Relaxed structures from a DFT study of S on W's site in free-standing monolayer WS2 (2H) under 2% biaxial tension

They can include metastable forms and reference structures, such as a clean host or a free molecule. Learned potentials proposed many of the starting structures, and made any amorphous part.

A slab (S73W35, charge -2), relaxed in r2SCAN+rVV10:
108
Lattice="19.4003 0 0 -9.7001 16.8011 0 0 0 19" pbc="T T F"
S -0.031 1.983 7.939
S -1.62 4.72 7.946
S -6.424 13.038 7.946
S -7.999 15.781 7.937
S 7.973 15.802 7.942
S 16.168 1.838 7.974
S 3.236 1.867 7.965
S 6.473 1.871 7.959
S 9.704 1.867 7.961
S 12.935 1.863 7.966
S 1.627 4.716 7.955
S 4.858 4.67 7.959
S 8.09 4.67 7.962
S 11.323 4.668 7.963
S 14.559 4.669 7.966
S -3.233 7.482 7.957
S -0.001 7.488 7.956
S 3.234 7.478 7.96
S 6.47 7.469 7.961
S 9.705 7.471 7.963
S 12.938 7.468 7.963
S -4.837 10.26 7.957
S -1.615 10.268 7.958
S 1.608 10.267 7.957
S 4.835 10.259 7.958
S 8.082 10.268 7.966
S 11.324 10.272 7.966
S 6.429 13.042 7.966
S -3.217 13.056 7.957
S -0.005 13.06 7.957
S 3.206 13.052 7.957
S 9.677 13.077 7.973
S 4.809 15.846 7.965
S -4.804 15.851 7.954
S -1.608 15.862 7.96
S 1.602 15.858 7.958
W 6.486 0.001 9.501
S 0.714 0.41 9.504
W 4.86 2.806 9.501
W 8.089 2.801 9.502
W 11.317 2.8 9.502
W 14.562 2.793 9.502
W -1.66 2.882 9.501
W 1.603 2.88 9.5
W -3.224 5.629 9.502
W 0.002 5.635 9.501
W 3.245 5.617 9.501
W 6.471 5.604 9.502
W 9.707 5.603 9.502
W 12.94 5.601 9.502
W -4.843 8.404 9.502
W -1.617 8.41 9.502
W 1.612 8.41 9.502
W 4.849 8.4 9.502
W 8.085 8.399 9.502
W 11.322 8.403 9.502
W -6.438 11.194 9.502
W -3.225 11.195 9.502
W -0.003 11.199 9.502
W 3.216 11.19 9.502
W 6.44 11.184 9.502
W 9.7 11.211 9.502
W -8.038 13.92 9.501
W -4.82 13.985 9.502
W -1.611 13.991 9.502
W 1.599 13.99 9.502
W 4.81 13.977 9.502
W 8.041 13.983 9.502
W -6.405 16.747 9.5
W -0.001 16.799 9.502
W 3.206 16.785 9.502
W 6.432 16.767 9.502
S 16.168 1.839 11.03
S 3.236 1.868 11.036
S 6.473 1.872 11.043
S 9.703 1.867 11.043
S 12.935 1.864 11.038
S 1.627 4.715 11.047
S 4.858 4.669 11.043
S 8.09 4.67 11.041
S 11.323 4.668 11.042
S 14.56 4.669 11.039
S -3.233 7.481 11.047
S -0.001 7.487 11.047
S 3.234 7.477 11.043
S 6.469 7.469 11.043
S 9.705 7.471 11.042
S 12.937 7.468 11.042
S -4.837 10.26 11.047
S -1.615 10.268 11.047
S 1.608 10.266 11.048
S 4.835 10.259 11.047
S 8.082 10.268 11.038
S 11.324 10.272 11.039
S 6.429 13.042 11.039
S -3.217 13.056 11.047
S -0.005 13.06 11.048
S 3.206 13.051 11.048
S 9.677 13.077 11.031
S 4.81 15.847 11.039
S -4.805 15.852 11.048
S -1.608 15.863 11.043
S 1.602 15.858 11.047
S -0.03 1.98 11.061
S -1.619 4.719 11.057
S -6.424 13.039 11.057
S -8.001 15.782 11.063
S 7.974 15.803 11.062

A slab (S73W35, charge -2, net moment 2 μB), relaxed in r2SCAN+rVV10:
108
Lattice="19.4003 0 0 -9.7001 16.8011 0 0 0 19" pbc="T T F"
S -0.048 2.027 7.93
S 1.627 4.737 7.948
S -7.968 15.745 7.93
S -4.784 15.84 7.948
S 16.176 1.841 7.984
S 3.236 1.868 7.974
S 6.475 1.87 7.962
S 9.705 1.867 7.963
S 12.934 1.864 7.965
S -1.623 4.742 7.954
S 4.857 4.671 7.962
S 8.09 4.67 7.964
S 11.321 4.668 7.963
S 14.554 4.668 7.966
S -3.235 7.488 7.958
S 0.002 7.501 7.956
S 3.237 7.485 7.96
S 6.47 7.47 7.963
S 9.704 7.469 7.963
S 12.935 7.467 7.963
S -4.832 10.255 7.958
S -1.609 10.271 7.958
S 1.612 10.271 7.957
S 4.835 10.258 7.957
S 8.082 10.268 7.965
S 11.321 10.269 7.966
S -6.404 13.023 7.954
S 6.416 13.031 7.961
S -3.203 13.051 7.956
S 0.001 13.06 7.957
S 3.207 13.052 7.956
S 9.683 13.087 7.984
S 4.794 15.841 7.961
S 7.974 15.804 7.965
S -1.599 15.861 7.96
S 1.602 15.858 7.957
S 0.824 0.475 9.502
W 4.863 2.807 9.501
W 8.089 2.801 9.502
W 11.32 2.801 9.503
W 14.555 2.794 9.502
W -1.643 2.896 9.501
W 1.585 2.913 9.5
W -3.238 5.638 9.502
W 3.244 5.627 9.502
W 6.471 5.604 9.502
W 9.707 5.603 9.503
W 12.936 5.601 9.503
W 0.006 5.653 9.502
W -4.846 8.402 9.503
W -1.616 8.418 9.503
W 1.617 8.417 9.503
W 4.848 8.405 9.502
W 8.087 8.401 9.503
W 11.32 8.401 9.503
W -6.436 11.177 9.503
W -3.218 11.191 9.503
W 0.002 11.201 9.503
W 3.22 11.192 9.503
W 6.44 11.178 9.502
W 9.698 11.206 9.502
W -8.013 13.929 9.501
W -4.801 13.978 9.502
W -1.602 13.992 9.503
W 1.603 13.992 9.503
W 4.806 13.975 9.502
W 8.01 13.991 9.501
W -6.384 16.716 9.5
W 6.422 16.741 9.501
W -3.204 16.796 9.502
W 0.003 16.796 9.503
W 3.201 16.788 9.502
S 16.177 1.841 11.019
S 3.236 1.868 11.027
S 6.474 1.87 11.041
S 9.705 1.867 11.042
S 12.934 1.864 11.04
S -1.622 4.741 11.05
S 4.857 4.67 11.041
S 8.089 4.67 11.041
S 11.321 4.668 11.042
S 14.554 4.668 11.039
S -3.235 7.488 11.048
S 0.002 7.5 11.049
S 3.237 7.484 11.045
S 6.47 7.47 11.042
S 9.703 7.469 11.042
S 12.935 7.467 11.043
S -4.832 10.255 11.048
S -1.609 10.271 11.048
S 1.612 10.271 11.048
S 4.835 10.258 11.048
S 8.082 10.268 11.04
S 11.321 10.269 11.039
S -6.405 13.024 11.05
S 6.417 13.032 11.043
S -3.203 13.052 11.049
S 0.001 13.06 11.049
S 3.207 13.052 11.05
S 9.683 13.087 11.019
S 4.795 15.842 11.043
S 7.976 15.805 11.037
S -1.6 15.861 11.045
S 1.602 15.858 11.048
S -0.047 2.024 11.07
S 1.627 4.736 11.055
S -7.97 15.747 11.07
S -4.785 15.841 11.055

A slab (S73W35, charge -2), relaxed in HSE06:
108
Lattice="19.3326 0 0 -9.6663 16.7425 0 0 0 19" pbc="T T F"
S -0.02 1.962 7.95
S -1.611 4.698 7.949
S -6.403 12.998 7.95
S -7.976 15.744 7.948
S 7.948 15.75 7.945
S 16.11 1.835 7.976
S 3.229 1.864 7.968
S 6.454 1.866 7.963
S 9.672 1.862 7.964
S 12.891 1.858 7.969
S 1.624 4.698 7.958
S 4.844 4.655 7.963
S 8.065 4.655 7.965
S 11.286 4.653 7.965
S 14.511 4.655 7.968
S 6.449 7.444 7.964
S 9.674 7.446 7.965
S 12.895 7.444 7.966
S -3.218 7.456 7.96
S 0.002 7.46 7.96
S 3.225 7.452 7.963
S -4.818 10.227 7.96
S -1.607 10.234 7.961
S 1.605 10.232 7.96
S 4.821 10.225 7.96
S 8.055 10.233 7.969
S 11.288 10.237 7.968
S -3.204 13.013 7.96
S -0.003 13.016 7.96
S 3.199 13.008 7.959
S 6.411 12.999 7.968
S 9.645 13.031 7.975
S -4.786 15.799 7.958
S -1.599 15.809 7.963
S 1.599 15.804 7.96
S 4.796 15.793 7.967
W 6.467 0.002 9.5
W 9.668 -0.001 9.5
S 0.703 0.406 9.502
W 4.847 2.798 9.5
W 8.064 2.793 9.5
W 11.28 2.793 9.5
W 14.509 2.787 9.5
W -1.652 2.866 9.5
W 1.606 2.867 9.5
W -3.211 5.609 9.5
W 0.006 5.613 9.5
W 3.236 5.599 9.5
W 6.452 5.585 9.5
W 9.676 5.585 9.5
W 12.896 5.583 9.5
W -4.823 8.377 9.5
W -1.609 8.382 9.5
W 1.61 8.381 9.5
W 4.834 8.372 9.5
W 8.059 8.371 9.5
W 11.284 8.375 9.5
W 6.42 11.146 9.5
W -6.414 11.156 9.5
W -3.212 11.157 9.5
W -0.001 11.161 9.5
W 3.208 11.152 9.5
W 9.669 11.17 9.5
W -8.012 13.878 9.5
W -4.803 13.941 9.5
W -1.603 13.945 9.5
W 1.596 13.943 9.5
W 4.797 13.93 9.5
W 8.017 13.931 9.5
W -6.381 16.698 9.5
W 3.197 16.728 9.5
W 6.408 16.716 9.5
S 16.11 1.835 11.024
S 3.229 1.864 11.032
S 6.454 1.866 11.037
S 9.672 1.862 11.036
S 12.891 1.858 11.032
S -0.02 1.961 11.05
S 1.624 4.697 11.042
S 4.844 4.655 11.037
S 8.065 4.655 11.035
S 11.286 4.653 11.035
S 14.511 4.655 11.032
S 6.449 7.444 11.036
S 9.674 7.446 11.035
S 12.895 7.444 11.035
S -3.218 7.456 11.041
S 0.002 7.46 11.04
S 3.226 7.452 11.038
S -4.818 10.227 11.041
S -1.607 10.234 11.04
S 1.605 10.232 11.041
S 4.821 10.225 11.041
S 8.055 10.234 11.032
S 11.287 10.237 11.032
S -3.205 13.013 11.04
S -0.003 13.016 11.041
S 3.199 13.008 11.041
S 6.411 12.999 11.033
S 9.645 13.031 11.025
S -4.787 15.799 11.042
S -1.599 15.809 11.038
S 1.599 15.804 11.04
S 4.797 15.793 11.033
S -1.611 4.698 11.051
S -6.404 12.998 11.051
S -7.978 15.744 11.051
S 7.948 15.75 11.055

A slab (S73W35, charge +1, net moment 1 μB), relaxed in rev-vdW-DF2:
108
Lattice="19.4202 0 0 -9.7101 16.8184 0 0 0 19" pbc="T T F"
S 3.272 1.889 7.941
S 6.498 1.881 7.944
S 9.72 1.875 7.943
S 12.949 1.87 7.943
S -0.027 2.009 7.945
S -1.621 4.741 7.936
S 1.644 4.72 7.939
S 4.878 4.687 7.944
S 8.108 4.681 7.942
S 11.337 4.676 7.945
S 14.566 4.67 7.947
S -3.241 7.488 7.942
S 0.003 7.495 7.943
S 3.244 7.485 7.941
S 6.484 7.479 7.943
S 9.718 7.479 7.944
S 12.949 7.476 7.941
S -4.846 10.267 7.942
S -1.618 10.277 7.94
S 1.609 10.274 7.94
S 4.837 10.261 7.94
S 8.094 10.278 7.943
S 11.327 10.279 7.946
S -6.414 13.044 7.935
S 6.406 13.028 7.938
S -3.217 13.073 7.942
S -0.008 13.074 7.94
S 3.202 13.061 7.937
S -7.984 15.791 7.945
S 7.945 15.799 7.949
S -4.801 15.882 7.938
S -1.605 15.885 7.94
S 1.595 15.876 7.94
S 4.776 15.852 7.938
S 16.204 1.844 7.969
S 9.699 13.11 7.968
W 6.504 0.008 9.5
W 9.708 0.003 9.499
S 0.707 0.407 9.503
W 4.888 2.822 9.5
W 8.11 2.815 9.499
W 11.336 2.806 9.499
W 14.572 2.794 9.499
W -1.633 2.902 9.5
W 1.654 2.882 9.501
W -3.245 5.629 9.5
W 0.013 5.637 9.501
W 3.259 5.628 9.5
W 6.493 5.615 9.499
W 9.721 5.612 9.499
W 12.952 5.611 9.499
W -4.855 8.409 9.5
W -1.62 8.418 9.5
W 1.622 8.415 9.5
W 4.857 8.405 9.499
W 8.098 8.413 9.499
W 11.336 8.41 9.499
W -6.458 11.194 9.499
W -3.23 11.206 9.5
W -0.006 11.209 9.499
W 3.219 11.2 9.499
W 6.452 11.179 9.498
W 9.706 11.222 9.499
W -8.014 13.952 9.499
W -4.821 14.011 9.5
W -1.611 14.015 9.499
W 1.599 14.005 9.499
W 4.803 13.985 9.498
W 7.985 13.996 9.498
W 6.404 16.735 9.498
W -6.387 16.809 9.5
W 3.197 16.816 9.499
S 16.203 1.843 11.029
S 9.698 13.11 11.029
S 7.946 15.799 11.047
S 3.273 1.889 11.06
S 6.499 1.881 11.056
S 9.72 1.875 11.055
S 12.948 1.869 11.054
S -0.027 2.008 11.057
S -1.621 4.741 11.065
S 1.644 4.72 11.063
S 4.879 4.687 11.056
S 8.109 4.681 11.056
S 11.337 4.675 11.054
S 14.566 4.669 11.052
S -3.241 7.488 11.058
S 0.003 7.495 11.058
S 3.245 7.486 11.059
S 6.485 7.48 11.055
S 9.718 7.48 11.053
S 12.949 7.476 11.057
S -4.846 10.267 11.057
S -1.618 10.278 11.059
S 1.609 10.275 11.058
S 4.837 10.262 11.057
S 8.093 10.278 11.054
S 11.327 10.279 11.052
S -6.415 13.044 11.064
S 6.406 13.029 11.059
S -3.217 13.073 11.057
S -0.007 13.074 11.058
S 3.202 13.061 11.06
S -7.984 15.791 11.056
S -4.8 15.881 11.062
S -1.605 15.885 11.058
S 1.596 15.876 11.057
S 4.777 15.851 11.059

A slab (S73W35), relaxed in rev-vdW-DF2:
108
Lattice="19.4202 0 0 -9.7101 16.8184 0 0 0 19" pbc="T T F"
S 3.256 1.879 7.949
S 6.49 1.877 7.945
S 9.718 1.872 7.946
S 12.946 1.868 7.947
S -0.035 2.017 7.945
S -1.629 4.741 7.944
S 1.636 4.731 7.935
S 4.871 4.682 7.945
S 8.102 4.678 7.946
S 11.333 4.674 7.946
S 14.565 4.674 7.948
S -3.241 7.494 7.941
S 0.002 7.5 7.942
S 3.242 7.489 7.943
S 6.481 7.479 7.946
S 9.715 7.477 7.946
S 12.947 7.475 7.946
S -4.841 10.265 7.941
S -1.615 10.279 7.943
S 1.612 10.279 7.942
S 4.839 10.266 7.941
S 8.091 10.278 7.948
S 11.331 10.277 7.949
S -6.419 13.037 7.944
S 6.42 13.039 7.945
S -3.213 13.07 7.942
S -0.002 13.074 7.942
S 3.209 13.065 7.94
S -7.982 15.78 7.946
S -4.795 15.869 7.935
S -1.603 15.881 7.943
S 1.6 15.876 7.942
S 4.792 15.858 7.944
S 16.19 1.848 7.965
S 9.696 13.096 7.965
S 7.978 15.818 7.964
W 6.502 0.002 9.5
W 9.711 0 9.5
S 0.743 0.425 9.5
W 4.879 2.816 9.499
W 8.104 2.809 9.5
W 11.333 2.806 9.5
W 14.569 2.798 9.5
W -1.645 2.887 9.5
W 1.627 2.9 9.499
W -3.249 5.64 9.5
W 0.01 5.647 9.5
W 3.253 5.629 9.5
W 6.485 5.613 9.5
W 9.717 5.61 9.5
W 12.949 5.608 9.5
W -4.853 8.41 9.501
W -1.62 8.42 9.5
W 1.62 8.42 9.5
W 4.856 8.409 9.5
W 8.097 8.411 9.5
W 11.331 8.41 9.5
W -6.45 11.184 9.501
W -3.228 11.205 9.501
W -0.002 11.211 9.5
W 3.222 11.203 9.5
W 6.449 11.184 9.5
W 9.708 11.218 9.501
W -8.034 13.949 9.5
W -4.815 14.003 9.5
W -1.607 14.011 9.5
W 1.604 14.007 9.5
W 4.81 13.989 9.5
W 8.015 14.006 9.5
W -6.385 16.777 9.5
W 3.2 16.811 9.5
W 6.428 16.755 9.5
S 16.191 1.849 11.035
S 3.256 1.88 11.049
S 9.696 13.096 11.036
S 7.98 15.819 11.035
S 6.49 1.877 11.054
S 9.718 1.873 11.054
S 12.946 1.868 11.053
S -0.034 2.016 11.054
S -1.628 4.741 11.056
S 1.636 4.731 11.064
S 4.871 4.682 11.054
S 8.102 4.678 11.054
S 11.333 4.674 11.054
S 14.565 4.674 11.052
S -3.24 7.493 11.06
S 0.002 7.5 11.058
S 3.242 7.488 11.057
S 6.481 7.479 11.054
S 9.715 7.477 11.055
S 12.947 7.474 11.055
S -4.841 10.265 11.06
S -1.615 10.279 11.058
S 1.612 10.279 11.059
S 4.839 10.266 11.059
S 8.091 10.278 11.053
S 11.331 10.277 11.053
S -6.419 13.037 11.057
S 6.42 13.039 11.056
S -3.213 13.07 11.059
S -0.002 13.074 11.059
S 3.209 13.064 11.061
S -7.983 15.781 11.053
S -4.795 15.869 11.065
S -1.604 15.882 11.057
S 1.6 15.876 11.059
S 4.792 15.858 11.056

A slab (S73W35, charge -1, net moment 1 μB), relaxed in rev-vdW-DF2:
108
Lattice="19.4202 0 0 -9.7101 16.8184 0 0 0 19" pbc="T T F"
S 6.484 1.875 7.946
S 9.716 1.871 7.945
S 12.948 1.867 7.948
S -0.034 2.002 7.932
S -1.624 4.735 7.936
S 1.631 4.727 7.938
S 4.865 4.678 7.946
S 8.1 4.677 7.946
S 11.334 4.674 7.946
S 14.57 4.675 7.948
S -3.238 7.492 7.941
S 0.002 7.5 7.941
S 3.24 7.488 7.943
S 6.479 7.479 7.946
S 9.715 7.479 7.946
S 12.95 7.477 7.946
S -4.84 10.269 7.941
S -1.614 10.28 7.942
S 1.612 10.28 7.941
S 4.841 10.269 7.941
S 8.091 10.28 7.948
S 11.334 10.281 7.948
S -6.423 13.045 7.937
S 6.431 13.05 7.946
S -3.214 13.07 7.941
S -0.002 13.075 7.941
S 3.213 13.067 7.94
S -7.994 15.788 7.932
S 7.986 15.823 7.946
S -4.802 15.867 7.938
S -1.605 15.88 7.943
S 1.604 15.876 7.941
S 4.806 15.863 7.945
S 16.188 1.846 7.962
S 3.244 1.873 7.953
S 9.693 13.095 7.962
W 6.499 0.001 9.499
W 9.711 -0.001 9.499
S 0.725 0.418 9.501
W 4.87 2.812 9.499
W 8.101 2.807 9.499
W 11.332 2.805 9.499
W 14.571 2.799 9.499
W -1.653 2.888 9.5
W 1.613 2.892 9.5
W -3.239 5.639 9.499
W 0.006 5.646 9.499
W 3.25 5.628 9.499
W 6.481 5.612 9.499
W 9.717 5.61 9.499
W 12.952 5.609 9.499
W -4.85 8.413 9.499
W -1.619 8.421 9.499
W 1.618 8.421 9.499
W 4.855 8.411 9.499
W 8.096 8.411 9.499
W 11.333 8.412 9.499
W -6.446 11.195 9.499
W -3.227 11.206 9.499
W -0.001 11.212 9.499
W 3.223 11.204 9.498
W 6.449 11.191 9.499
W 9.71 11.219 9.499
W -8.037 13.943 9.5
W -4.818 14.001 9.499
W -1.608 14.009 9.499
W 1.605 14.007 9.498
W 4.816 13.993 9.499
W 8.033 14.006 9.499
W -6.399 16.769 9.5
W 3.206 16.808 9.499
W 6.436 16.771 9.499
S 16.187 1.846 11.037
S 3.245 1.873 11.047
S 12.948 1.867 11.049
S 14.57 4.675 11.049
S 8.091 10.28 11.049
S 11.334 10.281 11.049
S 9.693 13.094 11.037
S 6.484 1.875 11.052
S 9.716 1.871 11.052
S -0.034 2.002 11.068
S -1.625 4.735 11.062
S 1.631 4.727 11.061
S 4.866 4.678 11.052
S 8.1 4.677 11.051
S 11.334 4.674 11.051
S -3.238 7.493 11.057
S 0.002 7.5 11.057
S 3.24 7.488 11.054
S 6.479 7.479 11.052
S 9.715 7.479 11.051
S 12.95 7.476 11.052
S -4.84 10.269 11.057
S -1.614 10.28 11.056
S 1.612 10.28 11.057
S 4.841 10.269 11.056
S -6.422 13.045 11.062
S 6.43 13.049 11.052
S -3.214 13.07 11.057
S -0.001 13.075 11.057
S 3.212 13.067 11.057
S -7.993 15.788 11.068
S 7.986 15.823 11.052
S -4.801 15.867 11.061
S -1.605 15.88 11.054
S 1.604 15.876 11.056
S 4.806 15.862 11.052

A slab (S73W35, charge -2), relaxed in rev-vdW-DF2:
108
Lattice="19.4202 0 0 -9.7101 16.8184 0 0 0 19" pbc="T T F"
S 6.478 1.873 7.948
S 9.714 1.869 7.949
S -0.038 1.991 7.924
S -1.622 4.73 7.931
S 1.626 4.722 7.943
S 4.861 4.674 7.948
S -3.235 7.492 7.945
S 0 7.498 7.944
S 3.238 7.487 7.948
S 6.476 7.478 7.949
S -4.84 10.271 7.945
S -1.614 10.281 7.945
S 1.612 10.28 7.945
S 4.842 10.272 7.946
S -6.427 13.049 7.931
S -3.218 13.07 7.944
S -0.003 13.075 7.945
S 3.213 13.067 7.945
S -8.006 15.789 7.922
S 7.991 15.825 7.932
S -4.809 15.866 7.942
S -1.608 15.879 7.948
S 1.606 15.875 7.946
S 16.185 1.845 7.962
S 3.233 1.866 7.955
S 12.95 1.867 7.954
S 8.098 4.675 7.95
S 11.336 4.673 7.951
S 14.575 4.676 7.954
S 9.716 7.479 7.951
S 12.952 7.477 7.951
S 8.091 10.28 7.954
S 11.338 10.282 7.954
S 6.44 13.06 7.953
S 9.69 13.09 7.961
S 4.82 15.865 7.953
W 6.493 0 9.501
W 9.71 -0.001 9.502
S 0.71 0.408 9.504
W 4.862 2.808 9.501
W 8.097 2.804 9.502
W 11.33 2.804 9.502
W 14.576 2.799 9.502
W -1.662 2.894 9.501
W 1.6 2.883 9.5
W -3.227 5.638 9.502
W 0 5.643 9.501
W 3.247 5.625 9.501
W 6.477 5.609 9.502
W 9.717 5.61 9.502
W 12.954 5.609 9.502
W -4.847 8.414 9.502
W -1.618 8.422 9.502
W 1.614 8.421 9.502
W 4.854 8.411 9.502
W 8.093 8.409 9.502
W 11.335 8.413 9.502
W -6.441 11.205 9.502
W -3.226 11.207 9.502
W -0.001 11.212 9.502
W 3.221 11.204 9.502
W 6.449 11.198 9.502
W 9.712 11.221 9.502
W -8.039 13.93 9.501
W -4.824 13.998 9.502
W -1.611 14.006 9.502
W 1.603 14.006 9.502
W 4.818 13.994 9.502
W 8.055 14.001 9.502
W -6.414 16.762 9.5
W 3.212 16.804 9.502
W 6.444 16.789 9.502
S 16.185 1.845 11.041
S 3.233 1.867 11.046
S 9.691 13.09 11.043
S 6.477 1.873 11.054
S 9.713 1.87 11.055
S 12.95 1.867 11.05
S -0.038 1.989 11.076
S -1.621 4.73 11.072
S 1.626 4.721 11.059
S 4.861 4.674 11.054
S 8.098 4.675 11.053
S 11.335 4.673 11.053
S 14.575 4.676 11.051
S -3.235 7.492 11.06
S 0 7.498 11.06
S 3.238 7.487 11.055
S 6.476 7.477 11.054
S 9.715 7.479 11.053
S 12.952 7.477 11.054
S -4.84 10.271 11.06
S -1.614 10.281 11.059
S 1.612 10.28 11.06
S 4.842 10.272 11.059
S 8.091 10.28 11.05
S 11.338 10.283 11.051
S -6.427 13.05 11.072
S -3.218 13.07 11.06
S -0.003 13.075 11.06
S 3.213 13.067 11.06
S 6.44 13.06 11.051
S -8.008 15.79 11.078
S 7.993 15.826 11.072
S -4.81 15.866 11.06
S -1.609 15.879 11.055
S 1.606 15.876 11.059
S 4.82 15.865 11.051
